Relaxed structures: Cu on Cd2SeTe(001)

The contact is strained to fit the semiconductor's face, in one or more orientations, and the learned potential PET-MAD chose the terminations. DFT then relaxed each cell, with the semiconductor's middle held.

A periodic cell with two interfaces (Cd45Cu128Se26Te25), relaxed in r2SCAN:
224
Lattice="-9.0005 4.5008 0 -4.5002 -9.0015 0 4.9779 0.5411 44.8759" pbc="T T T"
Cd -6.75 -6.751 0
Cd -11.251 -2.25 0
Cd -6.75 -2.25 0
Cd -2.25 -2.25 0
Cd -6.75 2.25 0
Te -4.5 -6.751 1.693
Te -9.001 -2.25 1.693
Te -4.5 -2.25 1.693
Te -9.001 2.25 1.693
Te -4.5 2.25 1.693
Cd -9.001 -4.501 3.385
Cd -4.5 -4.501 3.385
Cd -9.001 0 3.385
Cd -4.5 0 3.385
Cd 0 0 3.385
Se -11.251 -4.501 4.854
Se -6.75 -4.501 4.854
Se -2.25 -4.501 4.854
Se -6.75 0 4.854
Se -2.25 0 4.854
Cd -6.75 -6.751 6.324
Cd -11.251 -2.25 6.324
Cd -6.75 -2.25 6.324
Cd -2.25 -2.25 6.324
Cd -6.75 2.25 6.324
Te -4.506 -6.802 8.024
Te -8.993 -2.281 8.034
Te -4.507 -2.235 8.035
Te -4.5 2.244 7.995
Te -8.993 2.287 8.024
Cd -8.987 -4.552 9.723
Cd -4.575 -4.531 9.663
Cd -8.916 0.014 9.664
Cd -4.51 0.036 9.722
Cd 0.006 -0.008 9.798
Se -2.246 -4.513 11.024
Se -6.764 -4.573 11.231
Se -11.202 -4.54 11.232
Se -2.291 0.019 11.225
Se -6.73 0.051 11.233
Cd -2.517 -2.323 12.502
Cd -10.972 -2.198 12.511
Cd -6.74 -2.261 12.597
Cd -6.551 -6.786 12.808
Cd -6.945 2.261 12.816
Te -4.122 -6.953 14.322
Te -0.379 -2.07 14.326
Te -4.61 -2.977 14.375
Te -8.871 -1.548 14.38
Te -4.492 2.227 14.447
Cu -3.94 -5.09 16.277
Cu -0.522 -3.945 16.272
Cu -2.87 -8.433 16.43
Cu -1.676 -6.218 16.391
Cu -9.629 -5.096 16.411
Cu -2.791 -2.818 16.39
Cu -1.589 -0.607 16.427
Cu -3.835 0.557 16.417
Cu -7.311 -6.12 16.466
Cu -6.166 -3.91 16.455
Cu -8.438 -2.93 16.461
Cu -5.027 -1.612 16.468
Cu -7.299 -0.626 16.451
Cu -6.155 1.582 16.467
Cu -5.143 -7.331 16.565
Cu 0.686 -1.709 16.558
Cu -2.231 -4.517 18.136
Cu -3.353 -6.722 18.214
Cu -5.625 -5.6 18.233
Cu -7.878 -4.5 18.237
Cu -10.146 -3.408 18.204
Cu -4.45 -3.401 18.214
Cu -6.732 -2.268 18.244
Cu -1.106 -2.311 18.212
Cu -9.011 -1.136 18.21
Cu -3.312 -1.128 18.209
Cu -5.585 -0.038 18.24
Cu -7.837 1.064 18.228
Cu -2.243 1.104 18.247
Cu -6.717 3.36 18.243
Cu 0.017 -0.019 18.28
Cu -4.481 2.231 18.264
Cu -2.801 -8.442 20.048
Cu -5.042 -7.311 20.027
Cu -7.297 -6.196 20.046
Cu -1.675 -6.201 20.017
Cu -9.55 -5.079 20.041
Cu -3.913 -5.069 20.027
Cu -0.543 -3.967 20.019
Cu -6.165 -3.943 20.05
Cu -8.438 -2.821 20.027
Cu -2.784 -2.834 20.021
Cu -5.024 -1.716 20.029
Cu 0.583 -1.722 20.024
Cu -7.295 -0.593 20.048
Cu -3.911 0.542 20.042
Cu -6.165 1.66 20.048
Cu -1.659 -0.592 20.057
Cu -3.356 -6.762 21.835
Cu -5.601 -5.633 21.835
Cu -7.86 -4.512 21.827
Cu -2.226 -4.514 21.813
Cu -10.111 -3.387 21.829
Cu -4.475 -3.388 21.848
Cu -6.729 -2.27 21.836
Cu -1.097 -2.273 21.834
Cu -8.985 -1.143 21.84
Cu -3.351 -1.149 21.834
Cu -5.599 -0.027 21.829
Cu 0.023 -0.013 21.828
Cu -7.861 1.098 21.829
Cu -2.225 1.113 21.825
Cu -4.479 2.234 21.85
Cu -6.737 3.357 21.82
Cu -1.671 -6.204 23.623
Cu -3.902 -5.077 23.629
Cu -6.168 -3.953 23.623
Cu -0.545 -3.955 23.632
Cu -8.426 -2.831 23.628
Cu -2.778 -2.826 23.619
Cu -5.043 -1.699 23.64
Cu 0.583 -1.703 23.618
Cu -7.296 -0.578 23.623
Cu -1.655 -0.577 23.624
Cu -3.912 0.545 23.614
Cu 1.711 0.543 23.629
Cu -6.182 1.668 23.621
Cu -0.535 1.673 23.617
Cu -2.787 2.8 23.634
Cu -5.055 3.923 23.615
Cu -3.338 -6.771 25.431
Cu -5.582 -5.643 25.411
Cu -7.869 -4.516 25.408
Cu -2.212 -4.511 25.434
Cu -10.118 -3.394 25.432
Cu -4.461 -3.387 25.408
Cu -6.745 -2.262 25.418
Cu -1.089 -2.258 25.436
Cu -8.993 -1.14 25.428
Cu -3.335 -1.136 25.41
Cu -5.62 -0.007 25.414
Cu 0.036 -0.018 25.431
Cu -7.874 1.115 25.431
Cu -2.213 1.107 25.414
Cu -4.498 2.232 25.403
Cu -6.746 3.353 25.433
Cu -6.165 -3.954 27.142
Cu -3.881 -5.068 27.228
Cu -8.452 -2.839 27.228
Cu -2.757 -2.81 27.211
Cu -5.024 -1.693 27.191
Cu -7.335 -0.565 27.205
Cu -1.637 -0.572 27.247
Cu -3.916 0.55 27.171
Cu -6.199 1.672 27.246
Cu -0.499 1.667 27.213
Cu -2.802 2.798 27.189
Cu -5.074 3.912 27.209
Cu -1.666 -6.203 27.262
Cu -0.545 -3.946 27.302
Cu 0.583 -1.699 27.286
Cu 1.714 0.542 27.303
Cu -5.643 -5.634 28.946
Cu -6.703 -2.269 28.922
Cu -7.841 -4.588 28.964
Cu -4.49 -3.308 28.953
Cu -3.379 -1.12 29.026
Cu -5.595 -0.108 28.953
Cu -2.242 1.201 28.953
Cu -4.445 2.227 29.008
Cu -1.073 -7.916 29.1
Cu -3.356 -6.718 29.101
Cu 0.025 -5.676 29.104
Cu -2.258 -4.485 29.094
Cu 1.143 -3.404 29.136
Cu -1.113 -2.237 29.127
Cu 2.285 -1.159 29.119
Cu 0.03 0.004 29.14
Se -4.222 -4.91 30.666
Se -8.109 -2.977 30.669
Se -1.853 -0.324 30.705
Se -5.964 1.447 30.682
Se -0.654 -4 30.854
Se 1.824 0.619 30.872
Cd -5.215 -1.779 31.099
Cd -2.664 2.847 31.125
Cd -1.789 -6.243 32.654
Cd -1.635 -2.187 32.666
Cd 2.658 -1.258 32.686
Te -4.185 -1.818 33.755
Te -3.792 2.907 33.762
Te -4.285 -6.287 33.89
Te -8.296 -1.637 33.88
Te 0.504 -1.711 34.335
Cd -4.014 0.548 35.398
Cd -4.082 -4.092 35.565
Cd -8.462 -3.823 35.57
Cd 0.488 -4.149 35.788
Cd 0.465 0.723 35.788
Se -6.27 -3.957 37.113
Se -1.847 -3.96 37.092
Se -6.161 0.535 37.077
Se -1.878 0.543 37.085
Se 2.802 0.542 37.092
Cd -1.772 -6.21 38.552
Cd -6.273 -1.709 38.552
Cd -1.772 -1.709 38.552
Cd 2.728 -1.709 38.552
Cd -1.772 2.791 38.552
Te -4.023 -6.21 40.245
Te 0.478 -6.21 40.245
Te -4.023 -1.709 40.245
Te 0.478 -1.709 40.245
Te -4.023 2.791 40.245
Cd -8.523 -3.96 41.936
Cd -4.023 -3.96 41.936
Cd 0.478 -3.96 41.936
Cd -4.023 0.541 41.936
Cd 0.478 0.541 41.936
Se -6.273 -3.96 43.406
Se -1.772 -3.96 43.406
Se -6.273 0.541 43.406
Se -1.772 0.541 43.406
Se 2.728 0.541 43.406

A periodic cell with two interfaces (Cd36Cu104Se20Te20), relaxed in r2SCAN:
180
Lattice="9.0005 0 0 0 9.0015 0 -3.0329 2.0763 44.7311" pbc="T T T"
Cd 2.25 2.25 0
Cd 6.75 2.25 0
Cd 2.25 6.751 0
Cd 6.75 6.751 0
Te 0 2.25 1.693
Te 4.5 2.25 1.693
Te 0 6.751 1.693
Te 4.5 6.751 1.693
Cd 0 4.501 3.384
Cd 4.5 4.501 3.384
Cd 0 9.002 3.384
Cd 4.5 9.002 3.384
Se 2.25 4.501 4.854
Se 6.75 4.501 4.854
Se 2.25 9.002 4.854
Se 6.75 9.002 4.854
Cd 2.25 2.25 6.324
Cd 6.75 2.25 6.324
Cd 2.25 6.751 6.324
Cd 6.75 6.751 6.324
Te 0 2.197 8.02
Te 4.501 2.295 8.021
Te 0.008 6.723 8.011
Te 4.492 6.771 8.012
Cd 0.009 4.459 9.687
Cd 4.463 4.542 9.735
Cd 0.04 8.95 9.733
Cd 4.493 9.033 9.688
Se 6.755 4.578 11.141
Se 6.748 8.909 11.141
Se 2.217 4.459 11.215
Se 2.282 9.038 11.213
Cd 6.745 2.243 12.383
Cd 2.258 6.75 12.634
Cd 2.25 2.25 12.819
Cd 6.752 6.743 12.835
Te 4.68 1.702 14.309
Te -0.197 2.772 14.321
Te 4.44 5.805 14.28
Te 0.069 7.664 14.285
Cu -0.148 0.865 16.233
Cu 4.646 3.606 16.226
Cu 6.751 2.237 16.282
Cu -0.875 4.332 16.342
Cu 5.381 9.144 16.333
Cu 3.226 1.493 16.428
Cu 1.287 2.979 16.419
Cu 2.629 5.042 16.406
Cu 6.059 5.705 16.385
Cu 0.527 6.339 16.418
Cu 3.977 7.137 16.411
Cu 7.444 7.77 16.389
Cu 1.877 8.432 16.405
Cu 5.037 1.901 18.148
Cu -0.528 2.573 18.146
Cu 6.395 3.95 18.128
Cu 7.106 9.524 18.124
Cu 1.539 1.19 18.169
Cu 2.968 3.284 18.169
Cu 0.879 4.667 18.193
Cu 4.347 5.33 18.187
Cu -1.227 6.019 18.171
Cu 2.255 6.739 18.206
Cu 5.733 7.457 18.169
Cu 0.161 8.146 18.192
Cu 3.633 8.804 18.187
Cu 3.299 1.546 19.974
Cu 6.755 2.238 19.974
Cu 1.212 2.924 19.982
Cu 4.684 3.616 19.993
Cu -0.865 4.298 19.984
Cu 2.607 5.002 20.014
Cu 6.064 5.7 19.989
Cu 0.514 6.398 19.982
Cu 3.998 7.074 19.983
Cu 7.444 7.775 19.991
Cu 1.905 8.475 20.01
Cu 5.373 9.174 19.983
Cu -0.177 9.863 19.988
Cu 1.562 1.201 21.793
Cu 5.026 1.891 21.803
Cu -0.516 2.582 21.81
Cu 2.948 3.27 21.797
Cu 6.41 3.967 21.793
Cu 0.867 4.656 21.792
Cu 4.34 5.35 21.814
Cu -1.204 6.042 21.794
Cu 2.257 6.738 21.788
Cu 5.716 7.434 21.8
Cu 0.175 8.127 21.806
Cu 3.647 8.815 21.788
Cu 7.101 9.509 21.79
Cu 3.297 1.536 23.599
Cu 6.753 2.235 23.604
Cu 1.216 2.927 23.615
Cu 4.678 3.618 23.624
Cu -0.861 4.314 23.622
Cu 2.606 5.003 23.615
Cu 6.071 5.702 23.617
Cu 0.532 6.394 23.597
Cu 3.983 7.089 23.601
Cu -1.555 7.777 23.613
Cu 1.914 8.471 23.622
Cu 5.373 9.163 23.626
Cu -0.163 9.853 23.62
Cu 1.577 1.199 25.43
Cu 5.02 1.889 25.425
Cu -0.514 2.568 25.425
Cu 2.946 3.261 25.423
Cu 6.408 3.964 25.411
Cu 0.877 4.661 25.408
Cu 4.341 5.362 25.417
Cu -1.196 6.062 25.419
Cu 2.263 6.735 25.419
Cu 5.708 7.432 25.428
Cu 0.181 8.123 25.421
Cu 3.646 8.816 25.431
Cu 7.108 9.507 25.421
Cu 6.745 2.22 27.216
Cu 1.214 2.934 27.246
Cu 4.675 3.615 27.232
Cu -0.856 4.315 27.188
Cu 2.616 5.007 27.225
Cu 6.077 5.69 27.231
Cu 0.546 6.408 27.217
Cu 3.981 7.095 27.249
Cu -1.57 7.801 27.245
Cu 3.301 1.53 27.258
Cu 1.922 8.454 27.259
Cu 5.375 9.18 27.268
Cu -0.138 9.834 27.252
Cu -0.466 2.615 29.005
Cu 2.912 3.337 29.044
Cu 6.425 3.958 29.007
Cu 0.872 4.666 29.003
Cu 4.383 5.278 29.039
Cu -1.252 6.02 28.994
Cu 5.018 1.903 29.125
Cu 2.289 6.722 29.122
Cu 5.777 7.463 29.053
Cu 0.155 8.108 29.074
Cu 3.643 8.82 29.105
Cu -1.854 9.524 29.095
Cu 1.497 10.166 29.09
Se 3.124 1.679 30.798
Se -2.071 2.397 30.806
Se 0.356 6.247 30.763
Se 4.189 6.95 30.785
Cd -0.641 8.952 31.479
Cd 3.705 4.309 31.659
Cd -0.83 4.321 32.33
Cd 3.749 8.838 32.75
Te 1.596 4.238 33.729
Te 5.767 4.418 33.762
Te 1.212 8.808 33.795
Te 6.287 8.858 33.765
Cd 6.005 2.129 35.417
Cd 1.411 6.498 35.423
Cd 1.487 2.047 35.504
Cd 5.934 6.645 35.491
Se 3.758 2.064 36.931
Se -0.804 6.56 36.95
Se 3.663 6.592 36.927
Se -0.777 2.095 36.951
Cd -0.783 4.327 38.407
Cd 3.718 4.327 38.407
Cd -0.783 8.827 38.407
Cd 3.718 8.827 38.407
Te 1.467 4.327 40.1
Te 5.968 4.327 40.1
Te 1.467 8.827 40.1
Te 5.968 8.827 40.1
Cd 1.467 2.076 41.791
Cd 5.968 2.076 41.791
Cd 1.467 6.577 41.791
Cd 5.968 6.577 41.791
Se -0.783 2.076 43.261
Se 3.717 2.076 43.261
Se -0.783 6.577 43.261
Se 3.717 6.577 43.261

A periodic cell with two interfaces (Cd32Cu105Se16Te20), relaxed in r2SCAN:
173
Lattice="9.0005 0 0 0 9.0015 0 3.1644 -0.452 42.1999" pbc="T T T"
Cd 2.25 2.25 0
Cd 6.75 2.25 0
Cd 2.25 6.751 0
Cd 6.75 6.751 0
Te 4.5 2.25 1.693
Te 9 2.25 1.693
Te 4.5 6.751 1.693
Te 9 6.751 1.693
Cd 4.5 0 3.384
Cd 9 0 3.384
Cd 4.5 4.501 3.384
Cd 9 4.501 3.384
Se 2.25 0 4.854
Se 6.75 0 4.854
Se 2.25 4.501 4.854
Se 6.75 4.501 4.854
Cd 2.25 2.25 6.324
Cd 6.75 2.25 6.324
Cd 2.25 6.751 6.324
Cd 6.75 6.751 6.324
Te 4.501 2.219 8.017
Te 9.002 2.263 8.014
Te 4.499 6.735 8.014
Te 9 6.78 8.016
Cd 4.5 -0.029 9.727
Cd 9.004 0.026 9.727
Cd 4.503 4.476 9.698
Cd 9 4.523 9.698
Se 2.251 -0.012 11.202
Se 6.752 0.001 11.191
Se 2.25 4.49 11.157
Se 6.752 4.501 11.163
Cd 2.197 2.25 12.663
Cd 6.66 2.26 12.661
Cd 2.316 6.719 12.664
Cd 6.834 6.738 12.657
Te 8.918 1.839 14.328
Te 4.424 2.846 14.332
Te 9.076 6.197 14.345
Te 4.581 7.198 14.323
Cu 7.322 2.389 16.53
Cu 5.514 4.18 16.515
Cu 7.913 4.796 16.506
Cu 3.716 5.973 16.516
Cu 6.11 6.583 16.542
Cu 6.713 -0.015 16.618
Cu 9.131 0.565 16.554
Cu 2.517 1.185 16.575
Cu 4.929 1.761 16.587
Cu 9.71 3.001 16.552
Cu 3.107 3.588 16.573
Cu 1.324 5.383 16.58
Cu 8.501 7.223 16.598
Cu 1.911 7.781 16.577
Cu 4.298 8.413 16.563
Cu 1.486 0.154 18.616
Cu 3.895 0.747 18.633
Cu 6.288 1.365 18.624
Cu 8.683 1.953 18.642
Cu 2.078 2.566 18.621
Cu 6.886 3.764 18.566
Cu 9.282 4.353 18.63
Cu 2.69 4.965 18.589
Cu 5.083 5.541 18.609
Cu 7.479 6.157 18.607
Cu 3.285 7.347 18.625
Cu 5.685 7.951 18.642
Cu 8.099 8.556 18.644
Cu 4.484 3.156 18.655
Cu 9.885 6.753 18.663
Cu 5.278 0.336 20.713
Cu 7.664 0.933 20.708
Cu 10.073 1.535 20.7
Cu 3.462 2.132 20.701
Cu 5.877 2.74 20.692
Cu 8.261 3.339 20.694
Cu 1.671 3.945 20.705
Cu 4.061 4.542 20.697
Cu 6.47 5.132 20.688
Cu 8.862 5.736 20.706
Cu 2.273 6.331 20.706
Cu 4.669 6.932 20.698
Cu 7.073 7.537 20.708
Cu 9.479 8.143 20.723
Cu 2.866 8.738 20.704
Cu 6.647 -0.102 22.796
Cu 9.04 0.508 22.791
Cu 2.439 1.104 22.806
Cu 4.84 1.706 22.777
Cu 7.243 2.299 22.788
Cu 9.641 2.907 22.774
Cu 3.043 3.5 22.788
Cu 5.438 4.103 22.763
Cu 7.842 4.701 22.794
Cu 10.237 5.311 22.796
Cu 3.638 5.902 22.795
Cu 6.045 6.5 22.784
Cu 8.445 7.104 22.789
Cu 1.849 7.7 22.793
Cu 4.244 8.302 22.78
Cu 10.412 0.073 24.878
Cu 3.818 0.671 24.873
Cu 6.21 1.266 24.859
Cu 8.619 1.885 24.877
Cu 2.01 2.486 24.885
Cu 4.422 3.077 24.863
Cu 6.813 3.673 24.861
Cu 9.223 4.275 24.885
Cu 2.608 4.868 24.875
Cu 5.018 5.466 24.856
Cu 7.421 6.072 24.881
Cu 9.813 6.685 24.88
Cu 3.223 7.279 24.879
Cu 5.619 7.876 24.871
Cu 8.024 8.473 24.876
Cu 7.614 0.864 26.917
Cu 3.413 2.068 26.932
Cu 5.812 2.65 26.936
Cu 4 4.462 26.941
Cu 6.416 5.063 26.935
Cu 2.211 6.266 26.923
Cu 4.622 6.854 26.947
Cu 7.02 7.465 26.948
Cu 5.211 0.259 26.96
Cu 10.016 1.469 26.959
Cu 8.208 3.274 26.968
Cu 10.603 3.866 27.011
Cu 8.827 5.667 26.969
Cu 9.406 8.061 26.994
Cu 2.803 8.672 26.957
Cu 6.595 -0.163 28.994
Cu 8.991 0.431 29.007
Cu 2.377 1.043 29.033
Cu 4.811 1.619 29.014
Cu 7.156 2.249 28.988
Cu 2.984 3.43 29.043
Cu 5.391 4.035 28.956
Cu 7.792 4.643 29.04
Cu 3.614 5.82 28.985
Cu 5.968 6.448 29.014
Cu 10.788 7.648 29.005
Cu 4.189 8.232 29.01
Cu 9.582 2.846 29.072
Cu 10.196 5.241 29.066
Cu 8.404 7.039 29.059
Te 8.215 1.718 31.242
Te 3.565 1.857 31.25
Te 2.562 6.358 31.247
Te 7.196 6.206 31.261
Cd 7.674 3.961 32.929
Cd 3.161 4.125 32.919
Cd 7.676 8.478 32.914
Cd 3.163 8.585 32.922
Se 5.411 4.045 34.402
Se 9.915 4.046 34.416
Se 5.418 8.548 34.394
Se 9.915 8.548 34.417
Cd 5.415 1.798 35.876
Cd 9.915 1.798 35.876
Cd 5.415 6.299 35.876
Cd 9.915 6.299 35.876
Te 3.164 1.798 37.569
Te 7.665 1.798 37.569
Te 3.164 6.299 37.569
Te 7.665 6.299 37.569
Cd 3.164 4.049 39.26
Cd 7.665 4.049 39.26
Cd 3.164 8.549 39.26
Cd 7.665 8.549 39.26
Se 5.415 4.049 40.73
Se 9.915 4.049 40.73
Se 5.415 8.549 40.73
Se 9.915 8.549 40.73

A periodic cell with two interfaces (Cd36Cu86Se20Te21), relaxed in r2SCAN:
163
Lattice="4.5002 4.5008 0 -9.0005 9.0015 0 4.1775 -0.0866 42.5516" pbc="T T T"
Cd -2.25 2.25 0
Cd 2.25 2.25 0
Cd -6.75 6.751 0
Cd -2.25 6.751 0
Te 0 2.25 1.693
Te -4.5 6.751 1.693
Te 0 6.751 1.693
Te -4.5 11.252 1.693
Cd 0 4.501 3.385
Cd 4.5 4.501 3.385
Cd -4.5 9.002 3.385
Cd 0 9.002 3.385
Se -2.25 4.501 4.854
Se 2.25 4.501 4.854
Se -6.75 9.002 4.854
Se -2.25 9.002 4.854
Cd 2.25 2.25 6.324
Cd -2.25 6.751 6.324
Cd 2.25 6.751 6.324
Cd -2.25 11.252 6.324
Te 0.007 2.245 8.03
Te 0.002 6.707 8.009
Te -4.507 6.756 8.015
Te -4.503 11.276 8.017
Cd 0.067 4.486 9.745
Cd 4.53 4.508 9.739
Cd -4.572 9.021 9.688
Cd -0.012 8.97 9.656
Se -2.257 4.478 11.1
Se -2.289 9.014 11.102
Se 2.309 4.458 11.238
Se -6.749 9.008 11.259
Cd -2.52 6.752 12.48
Cd 2.391 6.762 12.607
Cd -2.364 11.197 12.637
Cd 2.343 2.231 12.786
Te -0.11 6.747 14.084
Te -4.567 6.601 14.413
Te 0.016 2.505 14.496
Te -4.408 11.205 14.612
Cu 4.733 4.65 15.594
Cu 1.206 5.023 15.572
Cu -2.231 5.742 15.561
Cu 1.776 7.718 15.57
Cu -5.225 8.839 15.594
Cu -0.779 4.153 16.805
Cu 3.205 6.145 16.824
Cu -0.267 6.739 16.774
Cu 0.246 9.276 16.758
Cu -3.248 9.761 16.835
Cu -2.706 12.222 16.825
Cu 2.2 1.204 16.871
Cu 2.752 3.675 16.881
Cu -3.742 7.267 16.861
Cu -1.741 8.234 18.03
Cu 0.741 2.711 18.105
Cu 4.753 4.703 18.116
Cu 1.227 5.199 18.062
Cu -2.238 5.721 18.052
Cu 1.733 7.725 18.055
Cu -5.27 8.719 18.104
Cu -1.267 10.706 18.085
Cu -4.758 11.212 18.114
Cu -0.748 4.211 19.347
Cu -0.259 6.719 19.312
Cu -3.751 7.211 19.342
Cu 0.231 9.218 19.319
Cu -3.248 9.709 19.335
Cu 2.249 1.223 19.38
Cu 2.747 3.707 19.374
Cu 3.246 6.222 19.351
Cu -2.754 12.202 19.369
Cu 4.258 2.209 20.643
Cu 0.75 2.719 20.643
Cu 4.748 4.72 20.65
Cu 1.25 5.216 20.612
Cu -2.255 5.708 20.587
Cu 1.732 7.718 20.586
Cu -1.756 8.211 20.621
Cu -5.252 8.711 20.64
Cu -1.257 10.712 20.631
Cu 2.25 1.205 21.911
Cu 2.756 3.712 21.904
Cu -0.756 4.206 21.884
Cu 3.245 6.225 21.89
Cu -0.254 6.71 21.86
Cu -3.752 7.207 21.88
Cu 0.24 9.222 21.877
Cu -3.248 9.716 21.888
Cu -2.753 12.22 21.915
Cu 1.243 5.202 23.145
Cu -2.242 5.708 23.113
Cu 1.73 7.722 23.113
Cu 4.253 2.21 23.162
Cu 0.748 2.698 23.154
Cu 4.738 4.709 23.198
Cu -1.744 8.221 23.153
Cu -5.239 8.718 23.191
Cu -1.251 10.735 23.163
Cu -0.748 4.187 24.418
Cu 3.222 6.209 24.423
Cu -0.248 6.713 24.401
Cu -3.726 7.225 24.419
Cu 0.243 9.25 24.421
Cu 2.255 1.213 24.453
Cu 2.738 3.695 24.461
Cu -3.229 9.728 24.45
Cu -2.761 12.214 24.474
Cu -2.239 5.708 25.618
Cu 1.737 7.715 25.621
Cu 4.246 2.202 25.734
Cu 0.72 2.688 25.709
Cu 4.716 4.727 25.7
Cu 1.2 5.199 25.678
Cu -1.691 8.23 25.682
Cu -5.224 8.705 25.701
Cu -1.215 10.757 25.746
Cu 2.31 1.234 27.004
Cu 2.744 3.651 27.01
Cu -0.817 4.188 26.967
Cu 3.085 6.231 26.975
Cu -0.245 6.701 26.954
Cu -3.588 7.2 26.956
Cu 0.325 9.238 26.98
Cu -3.21 9.777 27.002
Cu -2.886 12.199 27.051
Se 4.777 5.107 28.195
Se 1.165 4.986 28.307
Se -1.637 8.343 28.282
Te -5.286 8.435 28.379
Se 2.004 8.921 28.64
Cd 1.975 2.469 29.498
Cd -2.686 10.897 29.489
Cd -2.573 6.546 30.201
Cd 1.929 6.804 30.221
Te 4.16 2.194 31.366
Te 4.363 6.708 31.577
Te -0.507 11.08 31.593
Te -0.326 6.67 31.869
Cd -4.892 8.945 33.137
Cd 4.249 4.384 33.187
Cd -0.268 4.324 33.401
Cd -0.371 8.992 33.445
Se 6.44 4.415 34.742
Se 2.035 4.405 34.766
Se -2.697 8.925 34.762
Se 1.939 8.913 34.806
Cd 1.927 2.164 36.227
Cd -2.573 6.665 36.227
Cd 1.927 6.664 36.227
Cd -2.573 11.165 36.227
Te 4.177 2.164 37.92
Te -0.323 6.664 37.92
Te 4.177 6.664 37.92
Te -0.323 11.165 37.92
Cd -0.323 4.414 39.612
Cd 4.177 4.414 39.612
Cd -4.823 8.915 39.612
Cd -0.323 8.915 39.612
Se 1.927 4.414 41.081
Se 6.428 4.414 41.081
Se -2.573 8.915 41.081
Se 1.927 8.915 41.081
